Relaxed point defects in S2In2Se (P-3m1)

Each is one defect in a periodic cell, named by the atoms that it adds and removes. Nearby atoms may have rearranged, and its site needn't be the most stable one. Unless it was free, the lattice is the bulk crystal's, which may come from another functional.

In in place of one S atom (In29S27Se14, charge +1), loosely relaxed in r2SCAN+rVV10:
70
Lattice="7.8748 6.8198 0 9.8435 -3.4099 0 3.9374 0 -18.9492" pbc="T T T"
S 13.76 -1.102 -17.639
S 7.925 2.314 -17.645
S 11.762 2.348 -17.503
S 15.758 2.326 -17.514
S 19.767 2.353 -17.543
S 9.869 -1.122 -17.425
S 13.837 5.781 -17.419
In 13.743 1.145 -16.575
In 17.793 1.159 -16.592
In 11.901 -2.212 -16.429
In 9.791 1.195 -16.445
In 11.862 4.62 -16.432
In 15.76 4.568 -16.385
In 5.929 1.293 -16.262
S 17.767 1.111 -14.163
S 13.756 1.09 -14.148
S 11.986 -2.277 -13.997
S 9.679 1.119 -14.011
S 15.798 4.545 -13.968
S 11.852 4.608 -14.022
In 15.773 -0.715 -13.77
In 9.878 3.369 -12.561
In 11.868 -0.023 -12.462
In 17.701 3.316 -12.481
In 13.832 3.353 -12.527
In 3.801 -0.058 -12.204
In 8.039 -0.049 -12.114
Se 11.868 2.26 -11.164
Se 5.906 -1.126 -11.12
Se 10.004 -1.267 -11.022
In 15.801 -0.184 -11.046
Se 9.73 5.541 -11.045
Se 15.748 2.39 -10.921
Se 13.515 -1.275 -10.709
Se 8.27 2.174 -10.711
Se 11.776 4.488 -7.984
Se 11.76 -2.356 -7.893
Se 9.867 1.045 -7.907
Se 5.883 1.091 -7.93
Se 13.762 1.056 -7.93
Se 7.828 4.482 -7.922
Se 15.723 4.51 -7.938
In 3.908 -0.074 -6.585
In 7.863 -0.043 -6.575
In 9.831 3.346 -6.597
In 13.747 3.368 -6.623
In 11.809 -0.079 -6.525
In 5.879 3.357 -6.53
In 17.671 3.359 -6.545
S 5.874 -1.182 -5.025
S 9.813 -1.179 -4.966
S 3.921 2.216 -4.978
S 7.863 2.233 -5.003
S 11.803 2.238 -5.009
S 15.717 2.239 -5.005
S 9.82 5.619 -5.005
In 5.871 -1.148 -2.634
In 9.816 -1.15 -2.577
In 3.914 2.259 -2.581
In 7.853 2.26 -2.61
In 11.794 2.277 -2.62
In 15.734 2.264 -2.611
In 9.822 5.665 -2.614
S 7.827 -2.283 -1.528
S 1.946 1.113 -1.515
S 5.894 1.113 -1.524
S 9.828 1.145 -1.521
S 13.759 1.138 -1.525
S 7.854 4.536 -1.519
S 11.792 4.544 -1.517

In in place of one S atom (In29S27Se14, charge +3), loosely relaxed in r2SCAN+rVV10:
70
Lattice="7.8748 6.8198 0 9.8435 -3.4099 0 3.9374 0 -18.9492" pbc="T T T"
S 13.826 5.498 -17.744
S 11.774 1.946 -17.471
S 15.803 1.972 -17.534
S 13.791 -1.407 -17.397
S 9.973 -1.296 -17.365
S 7.92 2.073 -17.361
S 19.644 2.144 -17.414
In 11.87 4.321 -16.74
In 15.768 4.317 -16.708
In 13.813 0.921 -16.458
In 5.941 0.892 -16.385
In 17.746 0.938 -16.312
In 11.865 -2.477 -16.186
In 9.836 0.928 -16.209
S 11.967 4.423 -14.282
S 15.669 4.432 -14.254
In 5.942 -0.582 -14.045
S 13.888 0.77 -14.018
S 17.745 1.1 -13.876
S 9.7 1.1 -13.778
S 11.922 -2.345 -13.737
In 13.807 3.07 -12.824
In 9.881 3.534 -12.394
In 11.802 0.112 -12.329
In 17.787 3.509 -12.308
In 15.882 0.253 -12.049
Se 5.926 -0.975 -11.457
In 8.213 0.29 -11.472
In 3.671 0.354 -11.441
Se 11.894 2.482 -11.116
Se 15.683 2.623 -11.022
Se 10.109 -1.159 -10.72
Se 13.848 -0.693 -10.705
Se 9.699 5.651 -10.747
Se 7.99 2.642 -10.649
Se 11.791 -2.193 -7.952
Se 5.852 1.2 -8.001
Se 9.81 1.24 -7.996
Se 13.727 1.258 -7.987
Se 11.782 4.647 -7.988
Se 7.804 4.665 -7.963
Se 15.699 4.661 -7.992
In 3.91 0.076 -6.566
In 7.841 0.115 -6.615
In 11.783 0.105 -6.601
In 5.841 3.495 -6.63
In 9.8 3.526 -6.613
In 13.747 3.528 -6.595
In 17.66 3.533 -6.583
S 9.812 -1.049 -5.055
S 3.907 2.349 -5.054
S 7.834 2.356 -5.071
S 11.767 2.355 -5.058
S 15.706 2.351 -5.056
S 5.881 -1.056 -5.041
S 9.799 5.758 -5.031
In 9.814 -1.168 -2.653
In 3.915 2.246 -2.656
In 7.836 2.232 -2.673
In 11.786 2.23 -2.664
In 15.706 2.259 -2.658
In 5.89 -1.163 -2.642
In 9.816 5.653 -2.631
S 1.944 1.124 -1.558
S 5.873 1.115 -1.552
S 9.809 1.117 -1.567
S 13.755 1.11 -1.558
S 7.825 4.512 -1.569
S 11.803 4.509 -1.563
S 7.855 -2.294 -1.545

In in place of one S atom (In29S27Se14, charge -1), loosely relaxed in r2SCAN+rVV10:
70
Lattice="7.8748 6.8198 0 9.8435 -3.4099 0 3.9374 0 -18.9492" pbc="T T T"
S 13.601 -1.101 -17.707
S 7.899 2.342 -17.673
S 19.644 2.332 -17.568
S 9.668 -1.098 -17.496
S 11.669 2.256 -17.507
S 15.659 2.277 -17.463
S 13.73 5.676 -17.543
In 11.711 -2.199 -16.507
In 13.634 1.09 -16.473
In 17.698 1.14 -16.486
In 5.827 1.227 -16.451
In 11.747 4.57 -16.487
In 9.681 1.172 -16.368
In 15.628 4.54 -16.355
S 11.586 -2.12 -14.129
S 13.837 0.816 -14.095
S 17.816 1.153 -14.107
S 11.911 4.323 -14.131
S 9.597 1.128 -13.954
S 15.707 4.551 -13.953
In 5.625 1.998 -13.795
In 17.807 3.345 -12.588
In 9.915 3.419 -12.607
In 4.068 0.031 -12.518
In 11.96 -0.061 -12.386
In 13.914 3.384 -12.411
In 8.044 -0.003 -11.932
In 15.908 -0.135 -11.419
Se 11.906 2.273 -11.174
Se 9.959 5.669 -11.202
Se 10.055 -1.275 -11
Se 5.974 -1.192 -10.959
Se 15.903 2.397 -10.951
Se 13.665 -1.209 -10.666
Se 8.334 2.288 -10.661
Se 11.838 4.511 -7.963
Se 11.826 -2.322 -7.876
Se 5.964 1.103 -7.91
Se 9.925 1.059 -7.877
Se 13.817 1.099 -7.922
Se 7.915 4.529 -7.904
Se 15.811 4.528 -7.904
In 3.98 -0.041 -6.591
In 5.948 3.387 -6.567
In 9.894 3.369 -6.59
In 13.819 3.387 -6.615
In 7.928 -0.032 -6.532
In 11.882 -0.047 -6.513
In 17.749 3.378 -6.506
S 5.914 -1.151 -5.002
S 3.973 2.257 -4.954
S 7.902 2.261 -4.979
S 11.852 2.274 -4.988
S 15.762 2.252 -4.971
S 9.882 5.648 -4.962
S 9.862 -1.151 -4.914
In 5.84 -1.122 -2.614
In 3.886 2.296 -2.558
In 7.824 2.291 -2.589
In 11.76 2.307 -2.603
In 15.693 2.287 -2.582
In 9.797 5.69 -2.573
In 9.781 -1.116 -2.526
S 7.79 -2.261 -1.509
S 1.924 1.144 -1.492
S 5.868 1.141 -1.522
S 9.802 1.184 -1.503
S 13.717 1.169 -1.506
S 7.821 4.561 -1.501
S 11.771 4.566 -1.497

In in place of one S atom (In29S27Se14, charge -3), loosely relaxed in r2SCAN+rVV10:
70
Lattice="7.8748 6.8198 0 9.8435 -3.4099 0 3.9374 0 -18.9492" pbc="T T T"
In 13.838 -1.121 -18.159
S 9.75 -1.066 -17.4
S 19.651 2.219 -17.399
S 8.03 2.269 -17.411
S 11.867 2.382 -17.4
S 15.904 2.373 -17.39
S 13.838 5.577 -17.387
In 11.933 -2.156 -16.481
In 13.876 1.031 -16.452
In 5.856 1.204 -16.467
In 9.969 1.178 -16.352
In 17.748 1.093 -16.333
In 11.811 4.613 -16.347
In 15.79 4.567 -16.27
S 11.776 -2.292 -13.997
S 5.992 1.108 -13.979
S 13.82 1.206 -13.971
S 9.882 1.149 -13.94
S 17.745 1.129 -13.918
S 11.832 4.557 -13.934
S 15.771 4.556 -13.874
In 3.97 0.028 -12.481
In 11.851 -0.011 -12.476
In 15.757 -0.004 -12.445
In 9.871 3.42 -12.36
In 7.888 0.009 -12.343
In 13.81 3.401 -12.34
In 17.75 3.437 -12.35
Se 5.905 -1.122 -10.999
Se 9.893 -1.095 -10.994
Se 13.802 -1.132 -11.048
Se 7.891 2.302 -10.995
Se 11.833 2.252 -11.007
Se 15.789 2.263 -10.989
Se 9.9 5.719 -11.019
Se 5.933 1.065 -7.985
Se 13.663 1.075 -7.986
Se 11.776 4.523 -8.009
Se 7.847 4.613 -7.974
Se 9.803 1.047 -7.851
Se 15.781 4.557 -7.858
Se 11.725 -2.262 -7.848
In 5.87 3.393 -6.763
In 3.923 -0.009 -6.662
In 9.792 3.401 -6.666
In 13.754 3.371 -6.681
In 7.85 -0.026 -6.422
In 11.761 -0.025 -6.41
In 17.689 3.414 -6.405
S 7.8 2.318 -5.056
S 5.82 -1.144 -5.021
S 15.681 2.217 -5.044
S 3.971 2.264 -5.045
S 11.814 2.308 -5.028
S 9.833 5.608 -5.018
S 9.812 -1.144 -4.631
In 3.98 2.193 -2.655
In 15.6 2.251 -2.653
In 7.839 2.385 -2.667
In 5.814 -1.115 -2.626
In 11.815 2.29 -2.636
In 9.826 5.576 -2.621
In 9.82 -1.139 -2.076
S 2.181 0.953 -1.564
S 13.697 1.034 -1.552
S 9.795 1.435 -1.554
S 7.754 4.629 -1.551
S 7.592 -2.397 -1.535
S 5.967 1.15 -1.546
S 11.796 4.515 -1.512

In in place of one S atom (In29S27Se14, charge +2, atomic moments summing to 0.7 μB), loosely relaxed in r2SCAN+rVV10:
70
Lattice="7.8748 6.8198 0 9.8435 -3.4099 0 3.9374 0 -18.9492" pbc="T T T"
S 13.821 5.483 -17.73
S 11.774 1.956 -17.471
S 15.798 1.988 -17.537
S 13.772 -1.391 -17.428
S 9.951 -1.277 -17.385
S 7.933 2.104 -17.395
S 19.637 2.154 -17.438
In 11.845 4.327 -16.733
In 15.773 4.328 -16.696
In 13.809 0.92 -16.474
In 5.939 0.917 -16.425
In 17.746 0.953 -16.338
In 11.85 -2.462 -16.21
In 9.824 0.944 -16.232
S 11.952 4.417 -14.265
S 15.685 4.427 -14.239
In 5.941 -0.578 -14.082
S 13.899 0.787 -14.023
S 17.743 1.112 -13.898
S 9.692 1.076 -13.787
S 11.957 -2.346 -13.739
In 13.803 3.091 -12.809
In 11.816 0.082 -12.36
In 9.894 3.506 -12.438
In 17.779 3.495 -12.357
In 15.882 0.242 -12.094
Se 5.93 -0.986 -11.471
In 3.662 0.326 -11.474
In 8.222 0.267 -11.508
Se 11.886 2.443 -11.118
Se 15.691 2.595 -11.027
Se 9.683 5.622 -10.778
Se 10.113 -1.184 -10.742
Se 13.86 -0.716 -10.73
Se 7.991 2.623 -10.692
Se 5.854 1.204 -7.968
Se 9.807 1.236 -7.979
Se 13.735 1.257 -7.958
Se 11.785 4.651 -7.971
Se 15.699 4.66 -7.969
Se 11.795 -2.196 -7.928
Se 7.797 4.664 -7.94
In 7.841 0.112 -6.598
In 11.783 0.108 -6.597
In 5.844 3.498 -6.6
In 9.8 3.528 -6.616
In 13.743 3.526 -6.581
In 17.662 3.53 -6.572
In 3.909 0.078 -6.543
S 5.881 -1.057 -5.018
S 9.815 -1.046 -5.038
S 3.906 2.354 -5.028
S 7.839 2.357 -5.05
S 11.76 2.36 -5.044
S 15.705 2.362 -5.027
S 9.804 5.76 -5.015
In 7.837 2.239 -2.653
In 11.786 2.237 -2.651
In 5.89 -1.157 -2.622
In 9.817 -1.162 -2.637
In 3.92 2.254 -2.632
In 15.713 2.265 -2.634
In 9.82 5.66 -2.616
S 9.809 1.122 -1.557
S 7.833 4.519 -1.556
S 11.802 4.515 -1.554
S 7.857 -2.285 -1.534
S 1.946 1.129 -1.547
S 5.877 1.12 -1.538
S 13.754 1.12 -1.549

In in place of one S atom (In29S27Se14, charge -2, atomic moments summing to 0.6 μB), relaxed in r2SCAN+rVV10:
70
Lattice="7.8748 6.8198 0 9.8435 -3.4099 0 3.9374 0 -18.9492" pbc="T T T"
In 13.901 -1.103 -18.264
S 7.821 2.178 -17.351
S 15.788 2.246 -17.359
S 19.647 2.227 -17.354
S 11.727 2.313 -17.412
S 13.864 5.474 -17.378
S 9.916 -1.18 -17.35
In 5.675 0.979 -16.373
In 13.688 0.956 -16.405
In 12.099 -2.222 -16.316
In 17.705 1.042 -16.326
In 9.824 1.1 -16.339
In 11.794 4.52 -16.33
In 15.866 4.465 -16.281
S 13.795 1.227 -13.96
S 11.811 -2.265 -13.897
S 5.955 1.126 -13.948
S 17.733 1.145 -13.916
S 9.872 1.156 -13.93
S 11.824 4.589 -13.927
S 15.797 4.571 -13.885
In 15.768 0.047 -12.402
In 3.982 0.062 -12.381
In 11.861 0.052 -12.39
In 13.804 3.429 -12.358
In 9.866 3.454 -12.36
In 7.903 0.046 -12.34
In 17.739 3.464 -12.302
Se 5.934 -1.113 -10.997
Se 9.893 -1.062 -10.978
Se 13.822 -1.079 -11.004
Se 7.892 2.331 -10.996
Se 11.825 2.316 -10.986
Se 15.77 2.303 -10.975
Se 9.892 5.736 -10.991
Se 5.922 1.104 -7.996
Se 13.686 1.115 -7.996
Se 11.787 4.544 -8.019
Se 7.832 4.614 -7.999
Se 11.738 -2.251 -7.897
Se 9.802 1.097 -7.898
Se 15.754 4.57 -7.899
In 3.927 0.006 -6.668
In 5.865 3.416 -6.717
In 9.795 3.442 -6.678
In 13.743 3.394 -6.653
In 7.85 -0.004 -6.5
In 11.762 0.002 -6.506
In 17.682 3.432 -6.5
S 3.967 2.288 -5.064
S 7.808 2.332 -5.069
S 9.836 5.631 -5.052
S 5.836 -1.117 -5.028
S 15.698 2.249 -5.037
S 11.822 2.324 -5.041
S 9.822 -1.125 -4.74
In 4.01 2.216 -2.679
In 11.857 2.285 -2.652
In 15.665 2.257 -2.651
In 7.849 2.368 -2.685
In 9.858 5.569 -2.662
In 5.853 -1.114 -2.636
In 9.855 -1.135 -2.244
S 2.179 0.972 -1.613
S 9.822 1.391 -1.589
S 7.676 -2.363 -1.536
S 5.975 1.149 -1.539
S 13.743 1.054 -1.545
S 11.825 4.518 -1.519
S 7.81 4.612 -1.546

In in place of one Se atom (In29S28Se13, charge +3), relaxed in r2SCAN+rVV10:
70
Lattice="7.8748 6.8198 0 9.8435 -3.4099 0 3.9374 0 -18.9492" pbc="T T T"
S 9.848 -1.179 -17.366
S 13.79 -1.14 -17.419
S 7.843 2.26 -17.421
S 11.833 2.255 -17.403
S 15.73 2.291 -17.368
S 19.726 2.288 -17.419
S 13.813 5.68 -17.354
In 9.838 1.131 -16.393
In 17.736 1.141 -16.407
In 11.845 -2.271 -16.315
In 5.887 1.141 -16.308
In 13.787 1.11 -16.313
In 11.827 4.537 -16.343
In 15.761 4.543 -16.234
S 9.698 1.206 -13.977
S 17.851 1.227 -13.989
S 11.872 -2.233 -13.88
S 13.781 1.076 -13.873
S 5.838 1.17 -13.869
S 11.842 4.422 -13.924
S 15.749 4.553 -13.824
In 3.954 -0.196 -12.553
In 11.605 0.122 -12.636
In 15.951 0.125 -12.64
In 17.703 3.435 -12.282
In 7.888 -0.009 -12.238
In 9.844 3.426 -12.23
In 13.804 3.411 -12.204
Se 9.959 -1.105 -10.958
Se 11.814 2.174 -10.965
Se 15.757 2.161 -10.958
Se 7.77 2.326 -10.978
Se 9.896 5.762 -10.965
Se 5.874 -1.07 -10.926
In 13.763 -1.202 -9.845
Se 11.846 -2.262 -7.978
Se 5.861 1.138 -7.978
Se 9.831 1.107 -7.991
Se 13.783 1.07 -7.996
Se 7.857 4.542 -7.987
Se 11.814 4.543 -7.995
Se 15.755 4.529 -7.996
In 9.84 3.397 -6.665
In 7.926 -0.036 -6.586
In 11.802 0.018 -6.564
In 5.925 3.4 -6.558
In 17.664 3.356 -6.574
In 13.772 3.461 -6.612
In 3.931 -0.027 -6.548
S 9.866 -1.181 -5.057
S 5.927 -1.112 -5.053
S 7.881 2.247 -5.064
S 11.825 2.292 -5.074
S 9.822 5.681 -5.065
S 3.936 2.271 -5.024
S 15.698 2.267 -5.05
In 7.858 2.265 -2.655
In 11.813 2.27 -2.666
In 9.833 5.693 -2.654
In 5.895 -1.129 -2.638
In 9.842 -1.144 -2.641
In 3.927 2.272 -2.619
In 15.729 2.27 -2.636
S 7.866 -2.269 -1.565
S 9.841 1.139 -1.583
S 7.865 4.547 -1.577
S 11.801 4.547 -1.578
S 1.957 1.132 -1.542
S 5.902 1.138 -1.54
S 13.764 1.144 -1.541
